Relaxed structures from a DFT study of an O vacancy near the interface of amorphous Al2O3 on β-Ga2O3(-201)

They can include metastable forms and reference structures, such as a clean host or a free molecule. Learned potentials proposed many of the starting structures, and made any amorphous part.

A periodic cell (Al48Ga60O161, charge +2), relaxed in HSE06:
269
Lattice="10.5862 0 0 0.3246 10.5813 0 0 0 25.3893" pbc="T T T"
Al 0.402 9.948 0.029
Ga 5.896 8.628 0.12
Ga 3.619 6.669 0.237
Ga 9.926 2.301 0.326
Ga 1.653 4.296 0.423
Ga 7.646 0.07 0.478
O 8.318 3.089 0.82
O 5.393 6.923 0.794
O 3.318 4.893 0.874
O 9.422 0.556 1.036
O 7.541 8.991 1.042
O 0.921 2.751 1.111
O 0.387 5.585 1.091
O 4.74 9.977 1.055
O 6.52 1.391 1.246
O 8.393 6.038 1.185
O 3.813 1.929 1.265
O 6.042 4.115 1.266
O 2.568 7.758 1.267
O 10.431 8.571 1.32
O 1.744 10.484 1.307
Ga 6.343 5.917 2.101
Ga 2.034 1.643 2.238
Ga 4.245 3.804 2.164
Ga 3.175 9.315 2.171
Ga 1.026 7.26 2.253
Ga 8.645 8.103 2.264
Ga 4.988 0.801 2.452
Ga 7.181 2.879 2.461
Ga 9.341 5.187 2.618
Ga 10.806 10.156 2.625
O 2.685 3.238 3.183
O 4.867 5.342 3.209
O 7.084 7.359 3.175
O 3.25 0.387 3.296
O 5.45 2.53 3.346
O 7.671 4.594 3.321
O 9.858 6.858 3.316
O 0.541 1.145 3.427
O 10.447 3.958 3.444
O 2.018 6.073 3.424
O 4.262 8.201 3.394
O 1.449 8.883 3.408
O 9.197 9.56 3.41
O 8.301 1.803 3.513
O 6.421 10.255 3.49
Ga 3.716 6.543 4.011
Ga 5.943 8.55 4.049
Ga 1.582 4.405 4.065
Ga 7.727 0.173 4.173
Ga 9.95 2.319 4.157
Ga 3.169 0.527 5.185
Ga 5.343 2.66 5.225
Ga 7.529 4.771 5.217
Ga 9.736 6.925 5.235
Ga 1.358 8.984 5.27
O 4.88 0.955 5.69
O 7.061 3.076 5.708
O 9.256 5.208 5.654
O 0.853 7.297 5.734
O 3.057 9.427 5.731
O 4.194 3.858 5.947
O 1.447 4.498 5.913
O 6.392 5.974 5.939
O 3.636 6.624 5.889
O 5.837 8.72 5.908
O 7.66 0.297 5.995
O 2.03 1.728 5.953
O 9.844 2.419 5.981
O 8.569 8.104 5.954
O 10.762 10.194 5.972
Ga 0.48 1.154 6.996
Ga 8.073 2.052 7.035
Ga 2.648 3.267 6.978
Ga 10.265 4.161 6.995
Ga 4.83 5.396 6.957
Ga 1.88 6.255 6.987
Ga 7.021 7.511 6.981
Ga 4.071 8.371 6.976
Ga 9.206 9.626 7.012
Ga 6.227 10.505 7
O 9.293 0.805 8.002
O 6.506 1.48 7.985
O 0.891 2.918 7.988
O 8.693 3.612 7.975
O 3.072 5.033 7.986
O 0.303 5.695 7.966
O 5.261 7.137 7.98
O 2.498 7.805 7.958
O 7.436 9.259 7.995
O 4.681 9.919 7.966
O 1.527 0.071 8.199
O 3.704 2.197 8.189
O 5.879 4.328 8.195
O 8.077 6.433 8.191
O 10.258 8.534 8.202
Ga 3.212 0.525 8.777
Ga 5.371 2.668 8.803
Ga 7.551 4.785 8.814
Ga 9.754 6.872 8.81
Ga 1.358 8.981 8.789
Ga 9.199 0.906 9.879
Ga 0.792 3.037 9.867
Ga 2.981 5.144 9.874
Ga 5.174 7.246 9.863
Ga 7.349 9.36 9.874
O 0.316 1.345 10.391
O 2.498 3.455 10.39
O 4.68 5.571 10.417
O 6.873 7.671 10.407
O 9.049 9.797 10.4
O 3.122 0.633 10.627
O 8.039 2.109 10.629
O 10.217 4.234 10.625
O 4.008 8.433 10.618
O 1.257 9.086 10.637
O 6.188 10.568 10.613
O 5.294 2.768 10.656
O 7.474 4.89 10.67
O 1.827 6.333 10.66
O 9.669 6.984 10.663
Ga 1.355 0.275 11.639
Ga 6.483 1.524 11.647
Ga 4.643 9.977 11.626
Ga 3.534 2.406 11.675
Ga 8.67 3.653 11.657
Ga 5.699 4.525 11.719
Ga 0.262 5.757 11.687
Ga 7.892 6.624 11.723
Ga 2.459 7.864 11.663
Ga 10.088 8.731 11.677
O 1.982 1.808 12.63
O 10.702 10.289 12.618
O 4.738 1.168 12.715
O 6.933 3.293 12.735
O 4.125 3.957 12.655
O 6.32 6.066 12.694
O 8.523 8.175 12.651
O 2.883 9.604 12.664
O 7.524 0.444 12.834
O 9.716 2.577 12.829
O 1.303 4.671 12.849
O 9.122 5.404 12.775
O 0.689 7.527 12.78
O 5.684 8.904 12.829
O 3.468 6.835 12.945
Ga 9.219 0.901 13.348
Ga 0.823 2.997 13.39
Ga 7.365 9.35 13.406
Ga 2.967 5.144 13.459
Ga 5.162 7.266 13.466
Al 2.816 9.713 14.433
Al 4.691 1.195 14.52
Al 6.9 3.364 14.533
Al 9.159 5.465 14.603
Al 0.584 7.617 14.595
O 4.471 10.138 14.947
O 6.32 1.742 15.008
O 1.317 0.216 15.145
O 8.557 3.843 15.094
O 0.21 5.951 15.117
O 2.191 8.211 15.147
O 9.104 0.968 15.186
O 0.755 2.881 15.216
O 5.683 4.511 15.213
O 7.284 9.473 15.247
O 2.892 5.017 15.265
O 8.037 6.651 15.317
O 5.359 7.357 15.308
O 3.55 2.292 15.356
O 10.01 8.73 15.389
Al 6.455 6.052 15.914
Al 1.886 1.687 15.989
Al 7.335 0.636 16.098
Al 4.085 3.878 16.101
Al 9.673 2.693 16.21
Al 5.59 9.034 16.159
Al 10.519 10.326 16.162
Al 1.391 5.133 16.441
Al 8.485 8.269 16.407
Al 2.379 8.283 16.943
O 5.686 0.099 17.073
O 0.14 1.338 17.121
O 8.009 2.192 17.117
O 10.519 4.14 17.183
O 8.76 10.169 17.217
O 1.538 6.762 17.342
O 6.779 8.048 17.326
O 3.983 9.024 17.266
O 2.694 4.177 17.444
O 6.944 5.222 17.389
O 1.069 9.412 17.444
O 2.647 1.01 17.529
O 5.125 3.488 17.674
O 9.331 7.164 17.696
Al 4.133 0.122 17.913
Al 6.997 3.386 18.081
Al 1.132 0.379 18.24
Al 8.217 5.929 18.346
Al 0.347 7.386 18.645
Al 3.855 4.104 18.729
Al 7.831 0.566 18.766
Al 10.238 4.093 18.904
O 8.489 4.249 18.979
Al 6.662 8.265 19.086
O 6.656 1.919 19.2
O 10.735 5.724 19.552
O 2.165 7.877 19.638
O 4.4 0.436 19.675
O 4.236 5.535 19.692
O 7.501 6.794 19.717
O 4.974 8.331 19.733
O 7.586 9.629 19.665
O 1.217 0.155 19.918
O 9.177 0.661 19.877
O 0.477 2.87 19.882
O 10.35 8.546 19.894
O 3.529 2.941 20.029
Al 3.67 7.154 20.113
Al 5.248 2.053 20.297
Al 10.593 1.255 20.816
Al 1.97 3.066 20.821
Al 1.294 9.066 20.795
Al 9.086 9.558 20.765
Al 4.442 9.704 20.796
O 5.862 3.696 21.042
Al 0.361 5.807 21.289
Al 5.069 5.277 21.365
Al 8.009 6.474 21.377
O 1.696 4.648 21.681
O 4.128 6.85 21.816
O 2.943 9.425 21.775
O 9.269 5.217 21.85
O 8.659 8.018 21.907
O 10.689 10.178 21.856
O 5.424 1.461 22.017
O 1.576 1.817 21.955
O 0.92 7.3 22.007
O 6.45 6.218 22.112
O 5.563 9.327 22.109
O 9.491 2.15 22.3
O 8.199 10.524 22.278
Al 6.221 0.058 22.725
Al 5.635 3.106 22.79
O 4.327 4.411 22.811
Al 5.493 7.641 22.812
Al 8.96 3.725 22.897
Al 9.413 0.486 23.041
Al 2.677 4.768 23.174
O 7.291 3.539 23.572
Al 8.602 8.303 23.644
Al 3.105 9.438 23.56
Al 1.757 1.74 23.674
Al 0.975 7.388 23.726
O 6.9 7.986 24
O 3.079 0.559 24.121
O 2.066 3.421 24.168
O 2.194 6.143 24.23
O 4.276 8.191 24.202
O 0.181 1.079 24.343
O 9.853 7.081 24.26
O 1.496 8.991 24.253
O 9.834 4.157 24.416
O 9.353 9.795 24.372
O 6.047 0.017 24.517
O 5.267 2.504 24.479
Al 4.533 1.02 25.189
Al 6.713 3.168 25.276
Al 9.599 5.68 25.306

A periodic cell (Al48Ga60O161, charge +1, net moment 1 μB), relaxed in HSE06:
269
Lattice="10.5862 0 0 0.3246 10.5813 0 0 0 25.3893" pbc="T T T"
Al 0.475 9.94 0.032
Ga 5.978 8.712 0.127
Ga 3.67 6.696 0.222
Ga 7.826 0.2 0.331
Ga 9.909 2.315 0.391
Ga 1.693 4.285 0.415
O 3.37 4.893 0.836
O 5.436 6.994 0.797
O 7.604 9.156 1.016
O 9.57 0.528 1.124
O 6.745 1.626 1.071
O 1.011 2.71 1.073
O 0.391 5.545 1.061
O 4.754 9.998 1.094
O 6.119 4.138 1.21
O 8.381 6.18 1.173
O 3.88 1.92 1.271
O 2.592 7.723 1.286
O 10.479 8.541 1.312
O 1.829 10.458 1.318
O 8.815 3.452 1.414
Ga 6.422 5.963 2.069
Ga 4.296 3.839 2.155
Ga 8.676 8.081 2.171
Ga 3.183 9.297 2.175
Ga 2.055 1.641 2.251
Ga 1.024 7.219 2.255
Ga 4.969 0.827 2.475
Ga 7.287 2.953 2.48
Ga 9.37 5.01 2.502
Ga 10.828 10.143 2.628
O 7.106 7.433 3.144
O 2.75 3.245 3.184
O 4.914 5.372 3.17
O 3.269 0.408 3.324
O 5.517 2.543 3.313
O 9.886 6.763 3.264
O 7.649 4.685 3.364
O 2.064 6.063 3.43
O 4.277 8.23 3.414
O 1.47 8.867 3.412
O 9.235 9.504 3.427
O 0.59 1.125 3.457
O 6.448 10.308 3.46
O 8.319 1.797 3.574
O 10.515 3.962 3.564
Ga 3.757 6.555 3.994
Ga 5.971 8.594 4.021
Ga 1.642 4.4 4.09
Ga 7.777 0.146 4.155
Ga 9.991 2.307 4.162
Ga 9.755 6.904 5.15
Ga 3.182 0.536 5.198
Ga 5.381 2.668 5.199
Ga 7.557 4.793 5.227
Ga 1.373 8.975 5.263
O 4.899 0.971 5.688
O 7.08 3.096 5.73
O 9.268 5.223 5.715
O 0.855 7.293 5.735
O 3.065 9.438 5.748
O 4.226 3.856 5.945
O 1.493 4.508 5.945
O 3.663 6.631 5.882
O 5.864 8.738 5.892
O 7.681 0.279 5.989
O 2.051 1.736 5.975
O 9.865 2.41 6.001
O 6.407 5.984 5.957
O 8.607 8.078 5.952
O 10.788 10.189 5.985
Ga 0.494 1.155 7.002
Ga 8.1 2.05 7.024
Ga 2.676 3.274 6.986
Ga 10.283 4.164 7.002
Ga 4.85 5.4 6.955
Ga 1.893 6.254 6.978
Ga 7.051 7.513 6.966
Ga 4.091 8.37 6.963
Ga 9.229 9.609 6.993
Ga 6.253 10.504 6.98
O 9.308 0.796 8.007
O 6.533 1.472 7.986
O 0.91 2.92 8.001
O 8.717 3.6 8
O 3.104 5.04 7.992
O 0.337 5.686 7.998
O 5.276 7.149 7.98
O 2.517 7.803 7.958
O 7.454 9.251 7.991
O 4.704 9.923 7.961
O 1.542 0.076 8.215
O 3.724 2.202 8.202
O 5.893 4.333 8.209
O 8.085 6.439 8.212
O 10.27 8.538 8.216
Ga 3.234 0.524 8.772
Ga 5.398 2.664 8.797
Ga 7.571 4.783 8.812
Ga 9.772 6.869 8.802
Ga 1.376 8.979 8.784
Ga 9.204 0.907 9.872
Ga 0.798 3.041 9.867
Ga 2.991 5.149 9.87
Ga 5.182 7.251 9.855
Ga 7.357 9.361 9.863
O 0.317 1.351 10.402
O 2.502 3.463 10.399
O 4.685 5.581 10.428
O 6.874 7.68 10.418
O 9.049 9.803 10.41
O 3.13 0.634 10.627
O 8.046 2.107 10.637
O 10.224 4.233 10.638
O 4.015 8.434 10.622
O 1.264 9.087 10.638
O 6.195 10.567 10.614
O 5.303 2.768 10.655
O 7.481 4.891 10.675
O 1.837 6.333 10.67
O 9.676 6.987 10.663
Ga 1.359 0.275 11.635
Ga 6.488 1.523 11.646
Ga 4.649 9.979 11.626
Ga 3.539 2.407 11.669
Ga 8.673 3.653 11.66
Ga 5.705 4.526 11.715
Ga 0.266 5.76 11.688
Ga 7.897 6.627 11.718
Ga 2.464 7.867 11.664
Ga 10.091 8.731 11.672
O 1.987 1.809 12.631
O 10.707 10.287 12.621
O 4.739 1.167 12.714
O 6.934 3.292 12.737
O 4.13 3.958 12.657
O 6.327 6.066 12.699
O 8.529 8.175 12.658
O 2.883 9.605 12.667
O 7.524 0.443 12.839
O 9.718 2.576 12.836
O 9.124 5.409 12.775
O 0.689 7.529 12.785
O 5.686 8.908 12.835
O 1.304 4.673 12.855
O 3.469 6.839 12.952
Ga 9.221 0.898 13.347
Ga 0.825 2.997 13.39
Ga 7.369 9.349 13.411
Ga 2.971 5.145 13.459
Ga 5.166 7.267 13.464
Al 2.806 9.713 14.436
Al 4.681 1.193 14.518
Al 6.895 3.363 14.535
Al 9.151 5.472 14.599
Al 0.572 7.621 14.598
O 4.461 10.137 14.944
O 6.308 1.741 15.004
O 1.307 0.222 15.142
O 8.553 3.852 15.082
O 0.2 5.954 15.117
O 9.098 0.963 15.185
O 0.749 2.889 15.217
O 5.676 4.51 15.213
O 2.175 8.215 15.154
O 2.887 5.021 15.266
O 8.029 6.654 15.319
O 5.354 7.357 15.308
O 7.278 9.472 15.253
O 3.54 2.291 15.355
O 9.998 8.731 15.4
Al 6.447 6.051 15.915
Al 1.872 1.691 15.994
Al 7.324 0.646 16.105
Al 4.074 3.877 16.1
Al 9.658 2.701 16.206
Al 5.581 9.032 16.16
Al 10.513 10.331 16.164
Al 1.377 5.132 16.441
Al 8.472 8.267 16.417
Al 2.354 8.285 16.954
O 5.665 0.098 17.064
O 0.124 1.346 17.119
O 7.991 2.219 17.076
O 10.502 4.145 17.183
O 8.737 10.178 17.231
O 1.515 6.76 17.344
O 6.766 8.049 17.332
O 3.963 9.022 17.256
O 2.677 4.168 17.438
O 6.933 5.222 17.388
O 1.057 9.429 17.441
O 2.628 1.012 17.532
O 5.11 3.486 17.67
O 9.313 7.16 17.706
Al 4.11 0.113 17.904
Al 6.985 3.377 18.073
Al 1.108 0.394 18.253
Al 8.205 5.918 18.355
Al 3.835 4.092 18.726
Al 0.331 7.372 18.67
Al 7.805 0.52 18.795
Al 10.216 4.078 18.906
O 8.467 4.23 18.973
Al 6.641 8.241 19.098
O 6.64 1.895 19.173
O 10.692 5.713 19.563
O 2.133 7.865 19.627
O 4.381 0.417 19.66
O 4.209 5.526 19.681
O 7.473 6.766 19.726
O 4.944 8.312 19.709
O 7.563 9.601 19.69
O 1.184 0.15 19.925
O 9.144 0.647 19.896
O 0.457 2.85 19.866
O 10.328 8.546 19.898
O 3.506 2.919 20.012
Al 3.639 7.143 20.114
Al 5.231 2.03 20.274
Al 10.553 1.244 20.85
Al 1.947 3.046 20.81
Al 1.266 9.066 20.8
Al 9.072 9.545 20.81
Al 4.431 9.683 20.784
O 5.84 3.677 21.019
Al 0.315 5.775 21.308
Al 5.051 5.268 21.354
Al 7.988 6.444 21.391
O 1.669 4.63 21.66
O 4.121 6.84 21.803
O 2.927 9.399 21.751
O 1.56 1.803 21.944
O 9.223 5.168 21.859
O 8.658 7.983 21.902
O 10.652 10.175 21.872
O 5.415 1.427 21.978
O 0.898 7.27 22.006
O 6.43 6.192 22.126
O 5.555 9.292 22.081
O 9.475 2.134 22.283
O 8.181 10.474 22.335
Al 6.188 0.027 22.735
Al 5.568 3.07 22.76
O 4.291 4.394 22.767
Al 5.489 7.625 22.827
Al 8.885 3.667 22.929
Al 9.391 0.501 23.119
Al 2.649 4.754 23.156
Al 3.09 9.39 23.538
O 7.199 3.475 23.611
Al 8.622 8.283 23.641
Al 1.732 1.72 23.667
Al 0.964 7.348 23.731
O 6.915 7.993 23.991
O 3.023 0.508 24.1
O 2.04 3.411 24.139
O 2.187 6.115 24.22
O 9.846 7.027 24.238
O 4.263 8.155 24.185
O 0.228 1.011 24.339
O 1.517 8.932 24.256
O 5.084 2.461 24.412
O 9.726 4.119 24.434
O 9.439 9.718 24.382
O 6.209 10.553 24.493
Al 4.436 0.949 25.16
Al 6.51 3.029 25.251
Al 9.561 5.655 25.314

A periodic cell (Al48Ga60O161, charge +1, net moment 1 μB), relaxed in HSE06:
269
Lattice="10.5862 0 0 0.3246 10.5813 0 0 0 25.3893" pbc="T T T"
Al 0.444 9.911 0.033
Ga 5.943 8.696 0.102
Ga 3.641 6.683 0.222
Ga 7.745 0.197 0.339
Ga 9.891 2.248 0.328
Ga 1.65 4.266 0.431
O 5.413 6.971 0.782
O 8.391 3.189 0.946
O 3.316 4.898 0.861
O 7.587 9.115 0.997
O 9.535 0.498 1.11
O 0.915 2.719 1.106
O 0.36 5.537 1.099
O 4.736 9.979 1.099
O 6.544 1.45 1.229
O 6.053 4.114 1.249
O 8.38 6.07 1.168
O 3.813 1.934 1.255
O 2.586 7.735 1.287
O 10.457 8.527 1.32
O 1.798 10.457 1.317
Ga 6.372 5.934 2.048
Ga 4.267 3.817 2.136
Ga 2.05 1.638 2.231
Ga 8.655 8.141 2.2
Ga 3.195 9.312 2.166
Ga 1.03 7.256 2.263
Ga 5.011 0.811 2.427
Ga 7.202 2.908 2.49
Ga 9.357 5.165 2.571
Ga 10.821 10.166 2.624
O 7.098 7.398 3.128
O 2.703 3.251 3.171
O 4.89 5.36 3.185
O 3.275 0.408 3.307
O 5.465 2.54 3.349
O 7.688 4.619 3.335
O 9.865 6.836 3.303
O 2.027 6.077 3.439
O 4.264 8.216 3.419
O 1.455 8.882 3.415
O 9.225 9.534 3.433
O 0.582 1.138 3.461
O 8.316 1.805 3.537
O 10.456 3.962 3.469
O 6.431 10.278 3.5
Ga 3.735 6.545 3.995
Ga 5.96 8.565 4.026
Ga 1.595 4.403 4.059
Ga 7.753 0.163 4.159
Ga 9.974 2.314 4.154
Ga 3.18 0.535 5.174
Ga 5.356 2.663 5.217
Ga 7.548 4.779 5.213
Ga 9.745 6.928 5.197
Ga 1.367 8.988 5.263
O 4.884 0.968 5.711
O 7.069 3.089 5.722
O 9.264 5.223 5.683
O 0.852 7.307 5.746
O 3.059 9.443 5.748
O 1.462 4.502 5.918
O 6.405 5.977 5.944
O 3.648 6.627 5.886
O 5.851 8.724 5.901
O 7.674 0.296 5.993
O 2.047 1.731 5.97
O 9.857 2.421 5.987
O 4.209 3.86 5.955
O 8.587 8.097 5.961
O 10.777 10.195 5.987
Ga 0.492 1.158 6.995
Ga 8.087 2.053 7.026
Ga 2.661 3.272 6.978
Ga 10.276 4.167 6.993
Ga 4.842 5.401 6.951
Ga 1.889 6.258 6.977
Ga 7.035 7.513 6.971
Ga 4.083 8.373 6.963
Ga 9.218 9.625 7.003
Ga 6.24 10.507 6.989
O 9.302 0.808 8.007
O 6.523 1.478 7.992
O 0.901 2.923 7.994
O 8.707 3.609 7.987
O 3.083 5.038 7.989
O 0.322 5.693 7.982
O 5.27 7.141 7.979
O 2.512 7.805 7.962
O 7.446 9.26 7.995
O 4.698 9.917 7.973
O 1.534 0.079 8.214
O 3.712 2.205 8.204
O 5.886 4.335 8.205
O 8.081 6.44 8.204
O 10.263 8.542 8.215
Ga 3.226 0.526 8.771
Ga 5.385 2.669 8.799
Ga 7.562 4.787 8.81
Ga 9.765 6.874 8.804
Ga 1.37 8.982 8.784
Ga 9.202 0.911 9.875
Ga 0.796 3.042 9.865
Ga 2.985 5.15 9.869
Ga 5.178 7.252 9.856
Ga 7.353 9.365 9.868
O 0.316 1.353 10.401
O 2.499 3.464 10.399
O 4.681 5.58 10.424
O 6.873 7.681 10.414
O 9.048 9.805 10.409
O 3.128 0.636 10.628
O 8.044 2.112 10.637
O 10.222 4.237 10.633
O 4.014 8.435 10.625
O 1.262 9.089 10.639
O 6.193 10.571 10.618
O 5.3 2.772 10.657
O 7.479 4.893 10.672
O 1.833 6.336 10.669
O 9.674 6.989 10.663
Ga 1.359 0.278 11.636
Ga 6.487 1.528 11.65
Ga 4.647 9.981 11.627
Ga 3.537 2.41 11.671
Ga 8.673 3.656 11.66
Ga 5.702 4.529 11.716
Ga 0.265 5.762 11.689
Ga 7.895 6.63 11.719
Ga 2.463 7.869 11.666
Ga 10.091 8.735 11.674
O 1.986 1.811 12.631
O 10.706 10.291 12.621
O 4.739 1.171 12.717
O 6.935 3.297 12.739
O 4.128 3.961 12.658
O 6.324 6.07 12.696
O 8.526 8.179 12.655
O 2.883 9.607 12.668
O 7.525 0.447 12.839
O 9.719 2.579 12.835
O 9.124 5.411 12.775
O 0.69 7.532 12.786
O 5.687 8.909 12.834
O 1.304 4.675 12.855
O 3.469 6.84 12.953
Ga 9.222 0.902 13.351
Ga 0.826 2.999 13.393
Ga 7.369 9.353 13.413
Ga 2.97 5.147 13.462
Ga 5.166 7.27 13.467
Al 2.812 9.717 14.438
Al 4.686 1.197 14.521
Al 6.9 3.368 14.538
Al 9.157 5.474 14.601
Al 0.579 7.624 14.602
O 4.468 10.141 14.945
O 6.315 1.745 15.005
O 1.314 0.225 15.145
O 8.559 3.854 15.084
O 0.207 5.956 15.118
O 9.104 0.966 15.188
O 0.754 2.889 15.219
O 5.681 4.515 15.214
O 2.184 8.218 15.155
O 2.891 5.021 15.268
O 8.034 6.657 15.318
O 5.358 7.361 15.31
O 7.282 9.477 15.254
O 3.545 2.294 15.358
O 10.005 8.735 15.4
Al 6.454 6.057 15.92
Al 1.879 1.693 16
Al 7.33 0.649 16.109
Al 4.082 3.88 16.104
Al 9.665 2.704 16.21
Al 5.586 9.037 16.164
Al 10.519 10.334 16.169
Al 1.386 5.134 16.446
Al 8.481 8.271 16.42
Al 2.366 8.29 16.956
O 5.674 0.103 17.069
O 0.134 1.349 17.123
O 7.998 2.218 17.083
O 10.512 4.146 17.187
O 8.746 10.178 17.23
O 1.528 6.764 17.343
O 6.773 8.048 17.331
O 3.974 9.029 17.26
O 2.688 4.17 17.442
O 6.944 5.22 17.388
O 1.066 9.431 17.443
O 2.637 1.016 17.538
O 5.12 3.486 17.671
O 9.327 7.159 17.703
Al 4.122 0.121 17.917
Al 6.993 3.377 18.081
Al 1.117 0.394 18.259
Al 8.219 5.916 18.351
Al 3.846 4.086 18.733
Al 0.346 7.372 18.669
Al 7.812 0.523 18.799
Al 10.234 4.079 18.912
O 8.483 4.233 18.975
Al 6.649 8.238 19.099
O 6.649 1.898 19.186
O 10.726 5.711 19.561
O 2.15 7.864 19.631
O 4.397 0.419 19.674
O 4.221 5.517 19.691
O 7.49 6.767 19.719
O 4.952 8.306 19.712
O 7.574 9.598 19.684
O 1.199 0.149 19.931
O 9.158 0.644 19.892
O 0.473 2.852 19.875
O 10.342 8.542 19.897
O 3.521 2.919 20.025
Al 3.652 7.134 20.121
Al 5.25 2.039 20.308
Al 1.962 3.045 20.823
Al 1.278 9.061 20.809
Al 9.082 9.537 20.806
Al 4.437 9.678 20.787
Al 10.563 1.24 20.857
O 5.861 3.677 21.039
Al 0.348 5.783 21.305
Al 5.06 5.254 21.37
Al 8.003 6.438 21.384
O 1.692 4.629 21.682
O 9.259 5.177 21.842
O 4.125 6.828 21.812
O 2.939 9.405 21.764
O 8.672 7.975 21.898
O 10.662 10.172 21.87
O 5.433 1.442 22.012
O 1.569 1.802 21.956
O 0.918 7.284 22.003
O 6.442 6.192 22.111
O 5.568 9.286 22.074
O 9.489 2.121 22.278
O 8.18 10.464 22.323
Al 6.191 0.023 22.74
Al 5.646 3.088 22.812
O 4.321 4.383 22.805
Al 5.5 7.619 22.821
Al 8.947 3.681 22.907
Al 9.377 0.477 23.11
Al 2.674 4.742 23.182
O 7.285 3.532 23.591
Al 8.629 8.262 23.64
Al 3.112 9.412 23.553
Al 1.739 1.72 23.677
Al 0.976 7.359 23.728
O 6.923 7.967 23.988
O 3.049 0.537 24.111
O 2.068 3.397 24.171
O 2.192 6.119 24.224
O 9.861 7.011 24.239
O 4.275 8.162 24.185
O 0.203 1.037 24.347
O 1.533 8.942 24.263
O 9.833 4.117 24.402
O 9.473 9.679 24.353
O 5.272 2.467 24.477
O 6.181 10.506 24.489
Al 4.487 1.002 25.168
Al 6.755 3.048 25.314
Al 9.579 5.629 25.296
